Relaxed structures: ZnS/Zn0.625Mg0.375S on ZnS(001)

Each layer is strained to the substrate's lattice, and an alloy is one quasirandom cell.

Bulk Zn0.625Mg0.375S, strained in its (001) plane (6 Mg, 16 S and 10 Zn atoms), relaxed in r2SCAN+rVV10:
32
Lattice="7.5957 0 0 0 7.5957 0 0 0 11.2175" pbc="T T T"
Zn 3.777 0 0.73
Zn 0.028 3.797 0.744
Mg 3.784 3.798 0.747
Zn 0.025 7.595 0.736
S 1.9 0 2.102
S 5.7 0 2.068
S 5.764 3.798 2.142
S 1.844 3.798 2.172
Zn 1.876 1.875 3.47
Zn 5.725 1.874 3.463
Zn 1.876 5.72 3.47
Zn 5.725 5.721 3.463
S 3.796 1.898 4.774
S 3.797 5.697 4.775
S 0.008 1.841 4.852
S 0.008 5.755 4.852
Zn 0.021 0 6.278
Mg 3.771 0 6.256
Mg 0.004 3.798 6.285
Mg 3.765 3.798 6.263
S 5.745 0.002 7.643
S 5.679 3.799 7.715
S 1.842 0 7.752
S 1.89 3.797 7.817
Zn 1.877 1.878 9.157
Mg 5.72 1.878 9.152
Zn 1.877 5.717 9.157
Mg 5.72 5.721 9.152
S 3.748 1.845 10.541
S 3.749 5.751 10.54
S 0.053 1.899 10.608
S 0.053 5.695 10.608

A superlattice of the two layers (7 Mg, 48 S and 41 Zn atoms), relaxed in r2SCAN:
96
Lattice="7.5957 0 0 0 7.5957 0 0 0 32.9392" pbc="T T T"
Zn 3.804 0 0.603
Zn 7.592 0 0.613
Zn 3.804 3.798 0.594
Zn 7.592 3.798 0.601
S 1.902 3.798 1.943
S 1.904 0 1.952
S 5.694 0 1.963
S 5.696 3.798 1.954
Zn 1.903 1.9 3.303
Zn 5.697 1.9 3.311
Zn 1.903 5.696 3.303
Zn 5.697 5.695 3.311
S 0.004 1.9 4.657
S 3.798 1.9 4.66
S 0.004 5.696 4.657
S 3.798 5.696 4.66
Zn 0.003 0 6.012
Zn 3.799 0 6.013
Zn 0.003 3.798 6.013
Zn 3.799 3.798 6.014
S 1.901 0 7.363
S 5.699 0 7.362
S 1.901 3.798 7.362
S 5.698 3.798 7.361
Zn 1.902 1.9 8.714
Zn 5.697 1.9 8.713
Zn 1.902 5.696 8.714
Zn 5.697 5.696 8.713
S 0.001 1.903 10.058
S 3.799 1.901 10.065
S 0.001 5.693 10.058
S 3.799 5.695 10.065
Zn 0.002 0 11.398
Zn 3.798 0 11.413
Zn 0.002 3.798 11.414
Zn 3.799 3.798 11.419
S 5.708 0 12.748
S 1.89 0 12.751
S 1.897 3.798 12.771
S 5.701 3.798 12.769
Zn 1.888 1.888 14.112
Zn 5.71 1.887 14.108
Zn 1.888 5.708 14.112
Zn 5.71 5.708 14.108
S 3.801 1.854 15.439
S 3.801 5.742 15.439
S 7.594 1.901 15.484
S 7.594 5.694 15.484
Zn 3.802 0 16.838
Zn 7.593 -0.001 16.84
Mg 3.806 3.798 16.865
Zn 7.595 3.797 16.851
S 1.897 0 18.189
S 5.7 0 18.206
S 1.84 3.798 18.261
S 5.762 3.798 18.28
Zn 1.876 1.876 19.576
Zn 5.722 1.875 19.598
Zn 1.876 5.72 19.576
Zn 5.722 5.721 19.598
S 3.786 1.9 20.905
S 3.786 5.696 20.905
S 0.015 1.845 20.976
S 0.015 5.751 20.976
Zn 0.024 0 22.401
Mg 3.767 0 22.389
Mg 0.019 3.798 22.416
Mg 3.765 3.798 22.401
S 5.745 0 23.768
S 5.688 3.798 23.84
S 1.84 0 23.886
S 1.894 3.798 23.955
Zn 1.874 1.876 25.301
Mg 5.72 1.876 25.277
Zn 1.874 5.72 25.301
Mg 5.72 5.721 25.277
S 3.752 1.84 26.674
S 3.752 5.756 26.674
S 0.045 1.897 26.751
S 0.045 5.697 26.751
Zn 3.773 0 28.097
Zn 0.026 3.797 28.115
Mg 3.773 3.798 28.086
Zn 0.025 7.595 28.112
S 5.694 0 29.441
S 1.902 0 29.488
S 1.856 3.798 29.536
S 5.741 3.798 29.487
Zn 5.708 1.887 30.825
Zn 5.708 5.709 30.825
Zn 1.89 1.887 30.858
Zn 1.89 5.709 30.858
S 3.808 1.895 32.182
S 7.588 1.89 32.201
S 3.808 5.7 32.182
S 7.588 5.706 32.201
